Relaxed surfaces of Nb3Cr3C (Fd-3m)

Miller indices refer to the conventional cell with roughly a = 11.6 Å. A slab's termination, or an adsorbate's site, needn't be the most stable one. Unless it was free, the lattice is the bulk crystal's, which may come from another functional.

A (111) slab with N added as an adsorbate (8 C, 24 Cr, 1 N and 24 Nb atoms), relaxed in HSE06+D4 with the first 38 atoms held:
57
Lattice="8.1302 0 0 -4.0651 7.041 0 0 0 26.5354" pbc="T T F"
C 2.033 1.117 6.446
Nb 0.51 2.641 6.356
Nb 3.555 2.641 6.356
C -0.049 4.722 6.446
C 4.114 4.722 6.446
Nb 2.033 5.279 6.356
Cr 6.098 1.173 6.785
Nb -2.033 4.121 7.075
Nb -3.545 6.741 7.075
Nb -0.52 6.741 7.075
Cr -0.75 1.914 8.507
Cr 4.815 1.914 8.507
Cr 2.033 6.733 8.507
Nb 2.033 1.693 8.735
Nb 0.45 4.434 8.735
Nb 3.615 4.434 8.735
Cr -2.033 5.867 9.175
Cr 0 0 9.907
Cr 4.065 0 9.907
Cr -2.033 3.52 9.907
C 2.033 3.52 9.907
Cr 6.098 1.173 10.639
Nb 0.468 2.617 11.119
Nb 3.597 2.617 11.119
Nb 2.033 5.327 11.119
Cr 2.033 0.299 11.257
Cr -0.758 5.131 11.257
Cr 4.823 5.131 11.257
Nb 4.533 0.27 12.778
Nb 7.662 0.27 12.778
Nb 6.098 2.98 12.778
C 0 2.347 13.226
C 4.065 2.347 13.226
Cr -2.033 5.867 13.226
C 2.033 5.867 13.226
Nb 2.033 1.714 13.674
Nb 0.468 4.424 13.674
Nb 3.597 4.424 13.674
Cr -2.002 4.386 15.119
Cr -3.282 6.589 15.129
Cr -0.735 6.582 15.119
Nb -0.498 2.056 15.301
Nb 4.536 2.075 15.301
Nb 2.036 6.445 15.301
Cr 1.974 3.554 15.806
Cr 2.094 1.036 16.448
Cr 4.215 4.71 16.448
Cr -0.111 4.758 16.487
C 6.109 1.167 16.596
Cr -1.938 5.813 17.29
Cr 0.9 2.634 17.439
Cr 2.234 4.945 17.439
Nb 7.801 0.19 17.554
Nb 4.489 0.339 17.711
Nb 6.016 2.984 17.711
Cr 3.266 2.808 17.771
N 4.543 2.071 18.752

A (111) slab with CO added as an adsorbate (9 C, 24 Cr, 24 Nb and 1 O atoms), relaxed in r2SCAN with the first 38 atoms held:
58
Lattice="8.1302 0 0 -4.0651 7.041 0 0 0 26.5354" pbc="T T F"
C 2.033 1.117 6.446
Nb 0.51 2.641 6.356
Nb 3.555 2.641 6.356
C -0.049 4.722 6.446
C 4.114 4.722 6.446
Nb 2.033 5.279 6.356
Cr 6.098 1.173 6.785
Nb -2.033 4.121 7.075
Nb -3.545 6.741 7.075
Nb -0.52 6.741 7.075
Cr -0.75 1.914 8.507
Cr 4.815 1.914 8.507
Cr 2.033 6.733 8.507
Nb 2.033 1.693 8.735
Nb 0.45 4.434 8.735
Nb 3.615 4.434 8.735
Cr -2.033 5.867 9.175
Cr 0 0 9.907
Cr 4.065 0 9.907
Cr -2.033 3.52 9.907
C 2.033 3.52 9.907
Cr 6.098 1.173 10.639
Nb 0.468 2.617 11.119
Nb 3.597 2.617 11.119
Nb 2.033 5.327 11.119
Cr 2.033 0.299 11.257
Cr -0.758 5.131 11.257
Cr 4.823 5.131 11.257
Nb 4.533 0.27 12.778
Nb 7.662 0.27 12.778
Nb 6.098 2.98 12.778
C 0 2.347 13.226
C 4.065 2.347 13.226
Cr -2.033 5.867 13.226
C 2.033 5.867 13.226
Nb 2.033 1.714 13.674
Nb 0.468 4.424 13.674
Nb 3.597 4.424 13.674
Cr -1.995 4.393 15.135
Cr -3.277 6.638 15.15
Cr -0.788 6.584 15.19
Nb 4.572 2.057 15.333
Nb -0.507 2.077 15.361
Nb 2.026 6.428 15.352
Cr 2.01 3.5 15.741
Cr 4.126 4.725 16.295
Cr 2.011 1.199 16.6
Cr 0.009 4.671 16.609
C 6.089 1.148 16.756
Cr -2.09 5.812 17.269
Nb 4.37 0.2 17.628
Nb 7.736 0.135 17.734
Cr 0.718 2.77 17.716
Nb 5.988 3.138 17.741
Cr 3.34 2.894 17.754
Cr 2.202 4.784 17.893
C 4.376 4.819 18.29
O 3.532 5.592 19.137

A (111) slab with CO added as an adsorbate (9 C, 24 Cr, 24 Nb and 1 O atoms), relaxed in r2SCAN with the first 38 atoms held:
58
Lattice="8.1302 0 0 -4.0651 7.041 0 0 0 26.5354" pbc="T T F"
C 2.033 1.117 6.446
Nb 0.51 2.641 6.356
Nb 3.555 2.641 6.356
C -0.049 4.722 6.446
C 4.114 4.722 6.446
Nb 2.033 5.279 6.356
Cr 6.098 1.173 6.785
Nb -2.033 4.121 7.075
Nb -3.545 6.741 7.075
Nb -0.52 6.741 7.075
Cr -0.75 1.914 8.507
Cr 4.815 1.914 8.507
Cr 2.033 6.733 8.507
Nb 2.033 1.693 8.735
Nb 0.45 4.434 8.735
Nb 3.615 4.434 8.735
Cr -2.033 5.867 9.175
Cr 0 0 9.907
Cr 4.065 0 9.907
Cr -2.033 3.52 9.907
C 2.033 3.52 9.907
Cr 6.098 1.173 10.639
Nb 0.468 2.617 11.119
Nb 3.597 2.617 11.119
Nb 2.033 5.327 11.119
Cr 2.033 0.299 11.257
Cr -0.758 5.131 11.257
Cr 4.823 5.131 11.257
Nb 4.533 0.27 12.778
Nb 7.662 0.27 12.778
Nb 6.098 2.98 12.778
C 0 2.347 13.226
C 4.065 2.347 13.226
Cr -2.033 5.867 13.226
C 2.033 5.867 13.226
Nb 2.033 1.714 13.674
Nb 0.468 4.424 13.674
Nb 3.597 4.424 13.674
Cr -2.072 4.399 15.175
Cr -3.271 6.58 15.183
Cr -0.781 6.636 15.152
Nb -0.469 2.08 15.346
Nb 2.025 6.451 15.335
Nb 4.562 2.039 15.35
Cr 2.069 3.503 15.765
Cr -0.063 4.74 16.307
Cr 2.049 1.144 16.597
Cr 4.121 4.653 16.589
C 6.127 1.148 16.718
Cr -1.966 5.841 17.378
Nb 7.799 0.156 17.61
Cr 3.352 2.672 17.706
Nb 6.159 3.034 17.705
Cr 1.862 4.807 17.667
Nb 4.418 0.159 17.769
Cr 0.763 2.948 17.834
C -0.292 4.66 18.314
O -0.772 5.762 18.991

A (111) slab with CO added as an adsorbate (9 C, 24 Cr, 24 Nb and 1 O atoms), relaxed in HSE06+D4 with the first 38 atoms held:
58
Lattice="8.1302 0 0 -4.0651 7.041 0 0 0 26.5354" pbc="T T F"
C 2.033 1.117 6.446
Nb 0.51 2.641 6.356
Nb 3.555 2.641 6.356
C -0.049 4.722 6.446
C 4.114 4.722 6.446
Nb 2.033 5.279 6.356
Cr 6.098 1.173 6.785
Nb -2.033 4.121 7.075
Nb -3.545 6.741 7.075
Nb -0.52 6.741 7.075
Cr -0.75 1.914 8.507
Cr 4.815 1.914 8.507
Cr 2.033 6.733 8.507
Nb 2.033 1.693 8.735
Nb 0.45 4.434 8.735
Nb 3.615 4.434 8.735
Cr -2.033 5.867 9.175
Cr 0 0 9.907
Cr 4.065 0 9.907
Cr -2.033 3.52 9.907
C 2.033 3.52 9.907
Cr 6.098 1.173 10.639
Nb 0.468 2.617 11.119
Nb 3.597 2.617 11.119
Nb 2.033 5.327 11.119
Cr 2.033 0.299 11.257
Cr -0.758 5.131 11.257
Cr 4.823 5.131 11.257
Nb 4.533 0.27 12.778
Nb 7.662 0.27 12.778
Nb 6.098 2.98 12.778
C 0 2.347 13.226
C 4.065 2.347 13.226
Cr -2.033 5.867 13.226
C 2.033 5.867 13.226
Nb 2.033 1.714 13.674
Nb 0.468 4.424 13.674
Nb 3.597 4.424 13.674
Cr -1.985 4.371 15.085
Cr -3.276 6.641 15.106
Cr -0.767 6.597 15.125
Nb 4.588 2.044 15.306
Nb -0.497 2.071 15.341
Nb 2.023 6.454 15.29
Cr 2 3.523 15.851
Cr 4.196 4.765 16.209
Cr 2.053 1.058 16.487
Cr -0.103 4.723 16.502
C 6.118 1.137 16.7
Cr -2.078 5.781 17.238
Cr 0.772 2.837 17.483
Cr 3.446 2.866 17.471
Nb 7.746 0.037 17.632
Nb 4.428 0.103 17.566
Nb 5.987 3.116 17.672
Cr 2.139 4.847 17.789
C 4.304 4.704 18.195
O 3.516 5.52 19.04

A (111) slab (8 C, 24 Cr and 24 Nb atoms), relaxed in RPBE with the first 28 atoms held:
56
Lattice="8.2002 0 0 -4.1001 7.1016 0 0 0 26.6347" pbc="T T F"
Cr -0.731 1.945 6.323
Cr 4.831 1.945 6.323
Cr 2.05 6.762 6.323
Nb 2.05 1.646 6.363
Nb 0.4 4.503 6.363
Nb 3.7 4.503 6.363
Cr -2.05 5.918 6.759
C 2.05 3.551 7.372
Cr 4.107 0.004 7.473
Cr 8.193 0.004 7.473
Cr 6.15 3.542 7.473
Cr 6.15 1.184 8.304
Nb 0.499 2.655 8.737
Nb 3.602 2.655 8.737
Nb 2.05 5.342 8.737
Cr 2.05 0.285 8.882
Cr -0.778 5.184 8.882
Cr 4.878 5.184 8.882
Nb 4.576 0.275 10.402
Nb 7.724 0.275 10.402
Nb 6.15 3.001 10.402
C 0 2.367 10.851
C 4.1 2.367 10.851
Cr -2.05 5.918 10.851
C 2.05 5.918 10.851
Nb 2.05 1.733 11.299
Nb 0.476 4.46 11.299
Nb 3.624 4.46 11.299
Cr -2.05 4.428 12.85
Cr -3.34 6.663 12.85
Cr -0.76 6.663 12.85
Nb -0.458 2.103 12.977
Nb 4.558 2.103 12.977
Nb 2.05 6.447 12.977
Cr 2.05 3.551 13.481
Cr 2.05 1.183 14.184
C 6.15 1.184 14.2
Cr 0 4.735 14.184
Cr 4.101 4.735 14.184
Cr -2.05 5.918 14.971
Nb 4.56 0.266 15.379
Nb 7.74 0.266 15.379
Nb 6.15 3.019 15.379
Cr 0.755 2.803 15.614
Cr 3.345 2.803 15.614
Cr 2.05 5.046 15.614
Nb 2.05 0.577 17.058
Nb -0.526 5.038 17.058
Nb 4.626 5.038 17.058
Cr 2.05 3.551 17.368
C -2.05 3.611 17.686
C -4.048 7.072 17.686
C -0.052 7.072 17.686
Nb -0.526 2.063 17.769
Nb 4.626 2.063 17.769
Nb 2.05 6.526 17.769

A (111) slab with H added as an adsorbate (8 C, 24 Cr, 1 H and 24 Nb atoms), relaxed in RPBE with the first 28 atoms held:
57
Lattice="8.2002 0 0 -4.1001 7.1016 0 0 0 26.6347" pbc="T T F"
Nb -0.527 2.063 6.364
Nb 4.627 2.063 6.364
C -2.05 3.611 6.448
Nb 2.05 6.526 6.364
C -4.048 7.071 6.448
C -0.052 7.071 6.448
Cr 2.05 3.551 6.766
Nb 2.05 0.578 7.074
Nb -0.524 5.037 7.074
Nb 4.624 5.037 7.074
Cr 0.755 2.803 8.523
Cr 3.345 2.803 8.523
Cr 2.05 5.046 8.523
Nb 4.559 0.265 8.754
Nb 7.741 0.265 8.754
Nb 6.15 3.021 8.754
Cr -2.05 5.918 9.171
Cr 2.05 1.184 9.936
C 6.15 1.184 9.936
Cr 0 4.734 9.936
Cr 4.1 4.734 9.936
Cr 2.05 3.551 10.678
Nb -0.476 2.092 11.162
Nb 4.576 2.092 11.162
Nb 2.05 6.467 11.162
Cr -2.05 4.43 11.299
Cr -3.339 6.662 11.299
Cr -0.761 6.662 11.299
Nb 2.05 1.723 12.849
Nb 0.467 4.465 12.849
Nb 3.631 4.463 12.841
C 0.004 2.37 13.279
C 4.097 2.371 13.277
Cr -2.053 5.916 13.297
C 2.052 5.914 13.277
Nb 4.582 0.279 13.733
Nb 7.718 0.278 13.738
Nb 6.15 2.994 13.738
Cr 2.051 0.285 15.26
Cr -0.777 5.184 15.26
Cr 4.876 5.183 15.258
Nb 0.498 2.655 15.4
Nb 3.603 2.652 15.401
Nb 2.048 5.345 15.401
Cr 6.144 1.18 15.824
Cr 4.126 0.015 16.661
Cr 8.191 0.011 16.668
Cr 6.155 3.537 16.668
C 2.065 3.559 16.766
Cr -1.979 5.959 17.366
Nb 3.749 4.531 17.746
Nb 2.031 1.664 17.788
Cr 4.846 1.948 17.808
Nb 0.407 4.477 17.788
Cr 2.06 6.774 17.808
Cr -0.729 1.946 17.862
H 0.588 2.707 18.911

A (111) slab with H added as an adsorbate (8 C, 24 Cr, 1 H and 24 Nb atoms), relaxed in RPBE with the first 28 atoms held:
57
Lattice="8.2002 0 0 -4.1001 7.1016 0 0 0 26.6347" pbc="T T F"
Nb -0.527 2.063 6.364
Nb 4.627 2.063 6.364
C -2.05 3.611 6.448
Nb 2.05 6.526 6.364
C -4.048 7.071 6.448
C -0.052 7.071 6.448
Cr 2.05 3.551 6.766
Nb 2.05 0.578 7.074
Nb -0.524 5.037 7.074
Nb 4.624 5.037 7.074
Cr 0.755 2.803 8.523
Cr 3.345 2.803 8.523
Cr 2.05 5.046 8.523
Nb 4.559 0.265 8.754
Nb 7.741 0.265 8.754
Nb 6.15 3.021 8.754
Cr -2.05 5.918 9.171
Cr 2.05 1.184 9.936
C 6.15 1.184 9.936
Cr 0 4.734 9.936
Cr 4.1 4.734 9.936
Cr 2.05 3.551 10.678
Nb -0.476 2.092 11.162
Nb 4.576 2.092 11.162
Nb 2.05 6.467 11.162
Cr -2.05 4.43 11.299
Cr -3.339 6.662 11.299
Cr -0.761 6.662 11.299
Nb 2.05 1.723 12.847
Nb 0.467 4.465 12.847
Nb 3.633 4.465 12.847
C 0.002 2.368 13.277
C 4.098 2.368 13.277
Cr -2.05 5.918 13.296
C 2.05 5.915 13.277
Nb 4.58 0.277 13.738
Nb 7.72 0.277 13.738
Nb 6.15 2.996 13.738
Cr 2.05 0.285 15.262
Cr -0.778 5.184 15.262
Cr 4.878 5.184 15.262
Nb 0.499 2.655 15.395
Nb 3.601 2.655 15.395
Nb 2.05 5.342 15.395
Cr 6.15 1.184 15.823
Cr 4.131 0.018 16.675
Cr 8.169 0.018 16.675
Cr 6.15 3.515 16.675
C 2.05 3.551 16.765
Cr -2.05 5.918 17.369
Nb 2.05 1.65 17.771
Nb 0.404 4.501 17.771
Nb 3.697 4.501 17.771
Cr -0.741 1.939 17.868
Cr 4.842 1.939 17.868
Cr 2.05 6.774 17.868
H 6.15 1.184 18.973

A (111) slab with N added as an adsorbate (8 C, 24 Cr, 1 N and 24 Nb atoms), relaxed in RPBE with the first 28 atoms held:
57
Lattice="8.2002 0 0 -4.1001 7.1016 0 0 0 26.6347" pbc="T T F"
Nb -0.527 2.063 6.364
Nb 4.627 2.063 6.364
C -2.05 3.611 6.448
Nb 2.05 6.526 6.364
C -4.048 7.071 6.448
C -0.052 7.071 6.448
Cr 2.05 3.551 6.766
Nb 2.05 0.578 7.074
Nb -0.524 5.037 7.074
Nb 4.624 5.037 7.074
Cr 0.755 2.803 8.523
Cr 3.345 2.803 8.523
Cr 2.05 5.046 8.523
Nb 4.559 0.265 8.754
Nb 7.741 0.265 8.754
Nb 6.15 3.021 8.754
Cr -2.05 5.918 9.171
Cr 2.05 1.184 9.936
C 6.15 1.184 9.936
Cr 0 4.734 9.936
Cr 4.1 4.734 9.936
Cr 2.05 3.551 10.678
Nb -0.476 2.092 11.162
Nb 4.576 2.092 11.162
Nb 2.05 6.467 11.162
Cr -2.05 4.43 11.299
Cr -3.339 6.662 11.299
Cr -0.761 6.662 11.299
Nb 2.05 1.726 12.842
Nb 0.466 4.463 12.847
Nb 3.634 4.463 12.847
C 0.002 2.366 13.276
C 4.098 2.366 13.276
Cr -2.05 5.911 13.288
C 2.05 5.907 13.281
Nb 4.585 0.278 13.735
Nb 7.715 0.278 13.735
Nb 6.15 2.986 13.748
Cr 2.05 0.293 15.228
Cr -0.783 5.169 15.264
Cr 4.884 5.169 15.264
Nb 0.496 2.649 15.398
Nb 3.604 2.649 15.398
Nb 2.05 5.358 15.399
Cr 6.15 1.186 15.84
Cr -4.075 7.064 16.638
Cr -0.025 7.064 16.638
C 2.05 3.531 16.717
Cr 6.15 3.473 16.69
Cr -2.05 5.823 17.351
Nb 2.05 1.595 17.736
Cr -0.688 1.928 17.802
Cr 4.788 1.928 17.802
Nb 0.53 4.531 17.859
Nb 3.57 4.531 17.859
Cr 2.05 6.916 17.955
N 2.05 5.364 18.924
